Relaxed structures: Pm-3m Sc3InN(100) on Pnma Cr3C2(001)

4 cells of Sc3InN(100) on 5 of Cr3C2(001), with [011] along [1-10]; the film is strained by −0.9% and −3.6% in the plane and +1.8% along its normal. The learned potential PET-MAD placed the film on the substrate, for up to three pairs of terminations. DFT then relaxed up to 6 Å on each side of the interface, with the rest of the substrate held and the rest of the film rigid, and the same atoms of each slab alone.

The interface (40 C, 60 Cr, 12 In, 12 N and 36 Sc atoms), relaxed in r2SCAN+rVV10:
160
Lattice="2.7898 5.4321 0 -11.1592 5.4321 0 0 0 38.4" pbc="T T F"
C -6.281 3.154 7.598
C -3.492 3.154 7.598
C -0.702 3.154 7.598
C -9.071 8.586 7.598
C -6.281 8.586 7.598
Cr -2.096 1.8 7.759
Cr 0.694 1.8 7.759
Cr -7.676 7.232 7.759
Cr -4.886 7.232 7.759
Cr -2.096 7.232 7.759
Cr -7.675 4.395 8.141
Cr -4.885 4.395 8.141
Cr -2.095 4.395 8.141
Cr 0.695 4.395 8.141
Cr -7.675 9.827 8.141
C -0.7 0.463 8.329
C -9.069 5.895 8.329
C -6.279 5.895 8.329
C -3.49 5.895 8.329
C -0.7 5.895 8.329
Cr -3.488 2.804 9.687
Cr -0.698 2.804 9.687
Cr -9.067 8.236 9.687
Cr -6.277 8.236 9.687
Cr -3.488 8.236 9.687
Cr -10.465 6.195 9.903
Cr -7.675 6.195 9.903
Cr -4.885 6.195 9.903
Cr -2.095 6.195 9.903
Cr 0.694 6.195 9.903
C -7.673 4.19 10.132
C -4.883 4.19 10.132
C -2.093 4.19 10.132
C 0.697 4.19 10.132
C -7.673 9.622 10.132
C -0.699 1.323 11.266
C -9.069 6.755 11.266
C -6.279 6.755 11.266
C -3.489 6.755 11.266
C -0.699 6.755 11.266
Cr -9.069 4.733 11.486
Cr -6.279 4.733 11.486
Cr -3.49 4.733 11.486
Cr -0.7 4.733 11.486
Cr 2.09 4.733 11.486
Cr -4.884 2.659 11.864
Cr -2.094 2.659 11.864
Cr 0.695 2.659 11.864
Cr -7.674 8.091 11.864
Cr -4.884 8.091 11.864
C -7.672 4.858 13.025
C -4.904 4.883 13.014
C -2.11 4.915 13.007
C 0.707 4.891 12.984
C -7.655 10.301 12.995
Cr -0.68 1.014 13.269
Cr -9.035 6.44 13.298
Cr -6.278 6.449 13.325
Cr -3.528 6.465 13.302
Cr -0.722 6.46 13.267
Cr -3.514 3.743 13.81
Cr -0.702 3.731 13.761
Cr -9.043 9.143 13.8
Cr -6.294 3.71 13.858
Cr -6.269 9.122 13.865
C -2.096 2.168 14.078
C 0.723 2.159 14.11
C -2.125 7.595 14.144
C -7.66 7.582 14.188
C -4.902 7.552 14.236
Cr 0.727 5.474 15.097
Cr -10.454 5.394 15.159
Cr -2.097 5.47 15.167
Cr -7.694 5.384 15.309
Cr -4.891 5.461 15.358
Cr -3.5 2.097 15.621
Cr -0.664 2.113 15.601
C -0.673 4.095 15.723
Cr -9.066 7.505 15.674
C -3.495 4.123 15.814
Cr -6.308 7.455 15.822
Cr -3.505 7.472 15.797
C -9.042 9.502 15.823
C -6.287 4.05 15.864
C -6.346 9.498 15.905
C -2.103 1.612 16.964
Cr -2.071 3.577 17.013
C -7.714 6.791 17.035
C 0.688 1.721 17.107
Cr -4.828 3.517 17.141
Cr 0.699 3.649 17.081
Cr -0.55 5.535 17.123
Cr 2.111 5.697 17.066
C -2.002 6.997 17.102
Cr -4.999 8.826 17.133
C -4.891 6.734 17.211
Cr -9.249 5.629 17.296
Cr -3.202 5.509 17.448
Cr -7.768 9.034 17.416
Cr -6.365 5.247 17.5
Sc -3.234 1.816 19.061
Sc -6.918 7.054 19.212
Sc -3.501 7.993 19.188
Sc 1.095 2.29 19.331
Sc -1.401 4.194 19.507
Sc 2.054 5.255 19.522
N -8.016 8.821 19.543
Sc -8.747 4.426 19.556
N -6.607 4.902 19.627
Sc -4.499 5.024 19.635
N -2.627 6.031 19.593
N -1.062 2.02 19.763
Sc -2.46 6.16 21.72
Sc -8.052 8.775 21.729
Sc -1.105 2.017 21.797
Sc -6.655 4.788 21.761
In -5.245 7.498 21.828
In -3.854 3.359 21.906
In 0.31 4.731 21.913
In -9.47 6.109 21.91
N -1.08 2.031 24.068
Sc 1.012 2.712 24.069
Sc -1.776 4.069 24.068
N -6.66 4.747 24.068
Sc -4.568 5.428 24.069
Sc 2.409 5.427 24.068
N -2.475 6.105 24.068
Sc -7.356 6.785 24.068
Sc -0.383 6.786 24.069
Sc -3.171 8.143 24.068
N -8.055 8.822 24.068
Sc -5.963 9.502 24.069
Sc -1.078 2.033 26.321
In -3.868 3.387 26.291
Sc -6.657 4.749 26.321
In 0.317 4.745 26.291
In -9.447 6.103 26.291
Sc -2.473 6.107 26.321
In -5.263 7.461 26.291
Sc -8.052 8.823 26.321
N -1.077 2.029 28.558
Sc 1.014 2.709 28.582
Sc -1.772 4.067 28.581
N -6.657 4.745 28.558
Sc -4.565 5.425 28.582
Sc 2.412 5.426 28.581
N -2.472 6.103 28.558
Sc -7.352 6.784 28.581
Sc -0.381 6.783 28.582
Sc -3.167 8.142 28.581
N -8.051 8.819 28.558
Sc -5.96 9.499 28.582
In -3.867 3.387 30.718
In 0.317 4.745 30.718
In -9.447 6.103 30.718
In -5.262 7.461 30.718
Sc -1.078 2.032 30.791
Sc -6.658 4.748 30.791
Sc -2.473 6.106 30.791
Sc -8.053 8.822 30.791

The strained slab of Pm-3m Sc3InN(100) alone (12 In, 12 N and 36 Sc atoms), relaxed in r2SCAN+rVV10:
60
Lattice="2.7898 5.4321 0 -11.1592 5.4321 0 0 0 25.6" pbc="T T F"
Sc -1.788 4.021 7.144
Sc 2.412 5.383 7.146
Sc -7.37 6.735 7.142
Sc -3.168 8.099 7.143
Sc 1.007 2.672 7.206
Sc -4.572 5.388 7.206
Sc -0.382 6.731 7.204
Sc -5.962 9.444 7.205
N -1.083 1.984 7.312
N -6.662 4.7 7.312
N -2.477 6.058 7.312
N -8.057 8.773 7.313
Sc -1.082 1.986 9.507
In -3.871 3.344 9.492
Sc -6.661 4.702 9.507
In 0.314 4.702 9.494
In -9.45 6.059 9.492
Sc -2.476 6.061 9.507
In -5.265 7.417 9.494
Sc -8.056 8.775 9.508
N -1.082 1.985 11.761
Sc 1.01 2.666 11.762
Sc -1.778 4.023 11.761
N -6.662 4.701 11.761
Sc -4.57 5.382 11.762
Sc 2.407 5.381 11.761
N -2.477 6.059 11.761
Sc -7.357 6.739 11.761
Sc -0.385 6.74 11.762
Sc -3.173 8.097 11.761
N -8.057 8.775 11.761
Sc -5.965 9.456 11.762
Sc -1.08 1.986 14.014
In -3.87 3.341 13.984
Sc -6.659 4.702 14.014
In 0.315 4.699 13.984
In -9.449 6.057 13.984
Sc -2.474 6.061 14.014
In -5.264 7.415 13.984
Sc -8.054 8.777 14.014
N -1.079 1.982 16.251
Sc 1.013 2.663 16.275
Sc -1.774 4.021 16.274
N -6.658 4.698 16.251
Sc -4.567 5.379 16.275
Sc 2.411 5.379 16.274
N -2.474 6.056 16.251
Sc -7.354 6.737 16.274
Sc -0.382 6.737 16.275
Sc -3.169 8.095 16.274
N -8.053 8.773 16.251
Sc -5.962 9.453 16.275
In -3.869 3.341 18.411
In 0.315 4.699 18.411
In -9.449 6.057 18.411
In -5.264 7.415 18.411
Sc -1.08 1.986 18.484
Sc -6.66 4.702 18.484
Sc -2.475 6.06 18.484
Sc -8.055 8.776 18.484

The interface (40 C, 60 Cr, 12 In, 12 N and 36 Sc atoms), relaxed in r2SCAN+rVV10:
160
Lattice="2.7898 5.4321 0 -11.1592 5.4321 0 0 0 38.4" pbc="T T F"
Cr -10.46 5.384 7.55
Cr -7.67 5.384 7.55
Cr -4.88 5.384 7.55
Cr -2.09 5.384 7.55
Cr 0.699 5.384 7.55
Cr -3.491 1.985 7.725
Cr -0.701 1.985 7.725
Cr -9.071 7.417 7.725
Cr -6.281 7.417 7.725
Cr -3.491 7.417 7.725
C -6.275 4.061 7.975
C -3.486 4.061 7.975
C -0.696 4.061 7.975
C -9.065 9.493 7.975
C -6.275 9.493 7.975
C -2.095 1.438 9.005
C 0.695 1.438 9.005
C -7.674 6.87 9.005
C -4.884 6.87 9.005
C -2.095 6.87 9.005
Cr -4.882 3.42 9.217
Cr -2.092 3.42 9.217
Cr 0.698 3.42 9.217
Cr -7.671 8.852 9.217
Cr -4.882 8.852 9.217
Cr -9.067 5.496 9.605
Cr -6.277 5.496 9.605
Cr -3.487 5.496 9.605
Cr -0.697 5.496 9.605
Cr 2.093 5.496 9.605
C -6.276 3.276 10.784
C -3.486 3.276 10.784
C -0.697 3.276 10.784
C -9.066 8.708 10.784
C -6.276 8.708 10.784
Cr -2.092 1.73 11.051
Cr 0.698 1.73 11.051
Cr -7.672 7.162 11.051
Cr -4.882 7.162 11.051
Cr -2.092 7.162 11.051
Cr -7.672 4.431 11.59
Cr -4.882 4.431 11.59
Cr -2.093 4.431 11.59
Cr 0.697 4.431 11.59
Cr -7.672 9.864 11.59
C -0.697 0.556 11.855
C -9.066 5.989 11.855
C -6.277 5.989 11.855
C -3.487 5.989 11.855
C -0.697 5.989 11.855
Cr -3.499 2.804 13.034
Cr -0.708 2.806 13.025
Cr -9.068 8.236 13.02
Cr -6.265 8.235 13.027
Cr -3.479 8.245 13.039
Cr -10.462 6.174 13.376
Cr -7.669 6.173 13.377
Cr -4.867 6.171 13.383
Cr -2.109 6.172 13.379
Cr 0.697 6.175 13.374
C -7.665 4.153 13.629
C -4.875 4.165 13.627
C -2.112 4.159 13.608
C 0.694 4.151 13.604
C -7.665 9.586 13.61
C -0.704 1.337 14.695
C -9.07 6.745 14.706
C -3.468 6.737 14.736
C -0.72 6.749 14.684
C -6.258 6.751 14.704
Cr -0.708 4.714 14.932
Cr 2.095 4.739 14.948
Cr -9.066 4.737 14.954
Cr -6.259 4.744 14.964
Cr -3.491 4.73 15.009
Cr -7.674 8.083 15.149
Cr -4.88 2.679 15.206
Cr -2.138 2.674 15.189
Cr 0.702 2.667 15.174
Cr -4.845 8.082 15.18
C 0.687 4.978 16.421
C -7.662 5.043 16.542
C -2.1 4.965 16.528
C -7.696 10.489 16.546
C -4.841 4.983 16.576
Cr -0.701 1.076 16.72
Cr -0.695 6.456 16.702
Cr -9.074 6.495 16.774
Cr -6.275 6.547 16.758
Cr -3.382 6.536 16.809
Cr -0.709 3.647 17.141
Cr -6.321 3.791 17.127
Cr -9.042 9.127 17.119
Cr -6.305 9.165 17.075
C -2.119 2.319 17.169
C -7.662 7.789 17.158
C 0.689 2.346 17.268
C -4.825 7.783 17.292
Cr -3.536 3.675 17.373
C -1.807 7.153 18.069
Sc -4.781 5.815 19.055
Sc -1.665 5.104 19.178
Sc -11.054 5.54 19.194
Sc -2.574 1.978 19.338
Sc -8.026 4.663 19.331
Sc -7.191 7.665 19.412
Sc 0.941 3.195 19.512
N -3.576 4.004 19.536
Sc -5.635 2.852 19.562
N -9.123 6.562 19.713
N 0.643 5.306 19.777
N -5.048 7.911 19.885
Sc -3.545 3.994 21.677
Sc 0.606 5.321 21.806
Sc -9.171 6.588 21.775
In -0.799 2.578 21.915
In -6.367 5.241 21.891
Sc -5.01 7.941 21.865
In -7.796 9.342 21.906
In -2.146 6.647 21.957
Sc -0.095 0.522 24.117
Sc -2.882 1.879 24.116
Sc -5.674 3.238 24.117
Sc 1.302 3.237 24.116
N -3.581 3.916 24.116
Sc -8.462 4.595 24.116
Sc -1.49 4.596 24.117
N 0.603 5.274 24.116
Sc -4.277 5.953 24.116
N -9.161 6.632 24.116
Sc -7.069 7.312 24.117
N -4.976 7.99 24.116
In -0.789 2.555 26.339
In -6.369 5.271 26.339
In -2.184 6.629 26.339
In -7.764 9.345 26.339
Sc -3.579 3.917 26.369
Sc 0.606 5.275 26.369
Sc -9.158 6.633 26.369
Sc -4.974 7.991 26.369
Sc -0.092 0.519 28.63
Sc -2.878 1.878 28.629
Sc -5.671 3.235 28.63
Sc 1.306 3.236 28.629
N -3.578 3.913 28.606
Sc -8.458 4.594 28.629
Sc -1.487 4.593 28.63
N 0.607 5.271 28.606
Sc -4.273 5.952 28.629
N -9.158 6.629 28.606
Sc -7.066 7.309 28.63
N -4.973 7.987 28.606
In -0.789 2.555 30.766
Sc -3.579 3.916 30.839
In -6.369 5.271 30.766
Sc 0.605 5.274 30.839
Sc -9.159 6.632 30.839
In -2.184 6.629 30.766
Sc -4.974 7.99 30.839
In -7.763 9.345 30.766

The interface (40 C, 60 Cr, 12 In, 12 N and 36 Sc atoms), relaxed in r2SCAN+rVV10:
160
Lattice="2.7898 5.4321 0 -11.1592 5.4321 0 0 0 38.4" pbc="T T F"
C -6.281 3.154 7.49
C -3.492 3.154 7.49
C -0.702 3.154 7.49
C -9.071 8.586 7.49
C -6.281 8.586 7.49
Cr -2.096 1.8 7.651
Cr 0.694 1.8 7.651
Cr -7.676 7.232 7.651
Cr -4.886 7.232 7.651
Cr -2.096 7.232 7.651
Cr -7.675 4.395 8.033
Cr -4.885 4.395 8.033
Cr -2.095 4.395 8.033
Cr 0.695 4.395 8.033
Cr -7.675 9.827 8.033
C -0.7 0.463 8.221
C -9.069 5.895 8.221
C -6.279 5.895 8.221
C -3.49 5.895 8.221
C -0.7 5.895 8.221
Cr -3.488 2.804 9.579
Cr -0.698 2.804 9.579
Cr -9.067 8.236 9.579
Cr -6.277 8.236 9.579
Cr -3.488 8.236 9.579
Cr -10.465 6.195 9.796
Cr -7.675 6.195 9.796
Cr -4.885 6.195 9.796
Cr -2.095 6.195 9.796
Cr 0.694 6.195 9.796
C -7.673 4.19 10.024
C -4.883 4.19 10.024
C -2.093 4.19 10.024
C 0.697 4.19 10.024
C -7.673 9.622 10.024
C -0.699 1.323 11.158
C -9.069 6.755 11.158
C -6.279 6.755 11.158
C -3.489 6.755 11.158
C -0.699 6.755 11.158
Cr -9.069 4.733 11.378
Cr -6.279 4.733 11.378
Cr -3.49 4.733 11.378
Cr -0.7 4.733 11.378
Cr 2.09 4.733 11.378
Cr -4.884 2.659 11.756
Cr -2.094 2.659 11.756
Cr 0.695 2.659 11.756
Cr -7.674 8.091 11.756
Cr -4.884 8.091 11.756
C -7.667 4.905 12.895
C -4.873 4.89 12.904
C -2.097 4.888 12.906
C 0.681 4.894 12.897
C -7.681 10.341 12.895
Cr -0.719 1.024 13.188
Cr -6.267 6.441 13.174
Cr -3.477 6.449 13.189
Cr -9.074 6.451 13.17
Cr -0.709 6.454 13.19
Cr -6.265 3.738 13.718
Cr -3.485 3.739 13.745
Cr -0.717 3.742 13.735
Cr -9.079 9.163 13.69
Cr -6.275 9.17 13.682
C -7.679 7.623 13.949
C -2.102 2.168 14.045
C 0.671 2.173 13.993
C -4.865 7.627 13.967
C -2.081 7.611 14.033
Cr -10.467 5.419 15.107
Cr -7.67 5.389 15.116
Cr -4.88 5.38 15.15
Cr 0.672 5.41 15.132
Cr -2.109 5.401 15.223
Cr -9.112 7.474 15.506
Cr -6.271 7.503 15.467
Cr -3.459 7.492 15.549
Cr -3.481 2.047 15.574
Cr -0.703 2.058 15.583
C 2.066 4.031 15.675
C -6.246 9.496 15.709
C -6.289 4.03 15.783
C -3.501 4.039 15.814
C -0.714 4.041 15.788
C -7.702 6.814 16.678
C -4.898 6.869 16.737
C -2.024 1.446 16.919
C 0.664 1.396 16.894
C -2.09 6.836 16.907
Cr -7.659 8.881 16.87
Cr 0.719 3.464 17.034
Cr -4.902 3.467 17.116
Cr -2.117 3.481 17.111
Cr -6.296 5.599 17.144
Cr -4.909 8.891 17.08
Cr 2.107 5.386 17.171
Cr -9.071 5.524 17.24
Cr -0.605 5.528 17.238
Cr -3.598 5.561 17.33
Sc -0.6 1.97 18.957
Sc -2.016 6.338 19.408
In -3.439 3.574 19.526
In 0.753 4.742 19.539
In -4.903 7.373 19.504
Sc -7.588 8.905 19.473
Sc -6.351 4.643 19.553
In -8.981 6.158 19.802
Sc -2.719 1.415 21.715
Sc -1.341 4.12 21.686
Sc 0.017 0.053 21.759
N -0.663 2.088 21.824
Sc -5.485 2.763 21.811
Sc 1.419 2.764 21.753
Sc -8.318 4.078 21.839
N -6.213 4.774 21.846
Sc -4.12 5.506 21.761
N -2.012 6.166 21.779
Sc -6.929 6.818 21.8
N -7.63 8.874 21.815
Sc -0.657 2.091 24.027
In -3.422 3.446 24.034
Sc -6.214 4.795 24.041
In 0.743 4.802 24.033
Sc -2.015 6.145 24.013
In -4.821 7.501 24.05
Sc -7.643 8.873 24.027
In -9.024 6.153 24.051
Sc -2.737 1.403 26.283
N -0.645 2.08 26.282
Sc -5.525 2.76 26.282
Sc -8.317 4.119 26.283
Sc -1.34 4.118 26.282
N -6.224 4.796 26.282
Sc -11.105 5.476 26.282
Sc -4.132 5.477 26.283
N -2.039 6.154 26.282
Sc -6.92 6.834 26.282
Sc -9.712 8.193 26.283
N -7.619 8.87 26.282
Sc -0.643 2.082 28.541
Sc -6.223 4.798 28.541
Sc -2.038 6.156 28.541
Sc -7.618 8.872 28.541
In -3.432 3.437 28.557
In 0.753 4.795 28.557
In -9.011 6.153 28.557
In -4.827 7.511 28.557
N -0.647 2.076 30.742
N -6.227 4.792 30.742
N -2.042 6.15 30.742
N -7.622 8.866 30.742
Sc -2.738 1.399 30.855
Sc -5.532 2.759 30.923
Sc -8.317 4.115 30.855
Sc -1.348 4.117 30.923
Sc -11.112 5.475 30.923
Sc -4.133 5.473 30.855
Sc -6.927 6.833 30.923
Sc -9.712 8.189 30.855

The strained slab of Pm-3m Sc3InN(100) alone (12 In, 12 N and 36 Sc atoms), relaxed in r2SCAN+rVV10:
60
Lattice="2.7898 5.4321 0 -11.1592 5.4321 0 0 0 25.6" pbc="T T F"
Sc -0.662 2.097 7.099
Sc -6.242 4.813 7.099
Sc -2.057 6.17 7.099
Sc -7.637 8.887 7.099
In -3.451 3.455 7.199
In 0.733 4.813 7.199
In -9.031 6.171 7.199
In -4.847 7.529 7.199
Sc -2.754 1.417 9.324
N -0.662 2.097 9.34
Sc -5.543 2.776 9.318
Sc -8.334 4.133 9.324
Sc -1.36 4.134 9.319
N -6.241 4.813 9.34
Sc -11.123 5.492 9.318
Sc -4.149 5.492 9.324
N -2.057 6.171 9.34
Sc -6.939 6.85 9.318
Sc -9.729 8.209 9.324
N -7.636 8.887 9.34
Sc -0.662 2.097 11.584
In -3.452 3.455 11.605
Sc -6.242 4.813 11.584
In 0.733 4.813 11.606
In -9.031 6.171 11.606
Sc -2.057 6.171 11.584
In -4.847 7.529 11.606
Sc -7.636 8.887 11.584
Sc -2.755 1.419 13.842
N -0.662 2.097 13.841
Sc -5.543 2.777 13.841
Sc -8.335 4.135 13.842
Sc -1.358 4.135 13.841
N -6.242 4.813 13.841
Sc -11.122 5.493 13.841
Sc -4.15 5.493 13.842
N -2.057 6.171 13.841
Sc -6.938 6.851 13.841
Sc -9.73 8.21 13.842
N -7.637 8.887 13.841
Sc -0.661 2.099 16.1
In -3.45 3.453 16.115
Sc -6.241 4.814 16.1
In 0.735 4.811 16.115
In -9.029 6.17 16.115
Sc -2.056 6.173 16.1
In -4.845 7.527 16.115
Sc -7.636 8.889 16.1
N -0.665 2.092 18.3
N -6.244 4.808 18.3
N -2.06 6.166 18.3
N -7.639 8.882 18.3
Sc -2.756 1.416 18.414
Sc -8.335 4.132 18.414
Sc -4.151 5.49 18.414
Sc -9.73 8.206 18.414
Sc 0.029 0.059 18.482
Sc -5.55 2.775 18.482
Sc -1.366 4.133 18.482
Sc -6.945 6.849 18.482
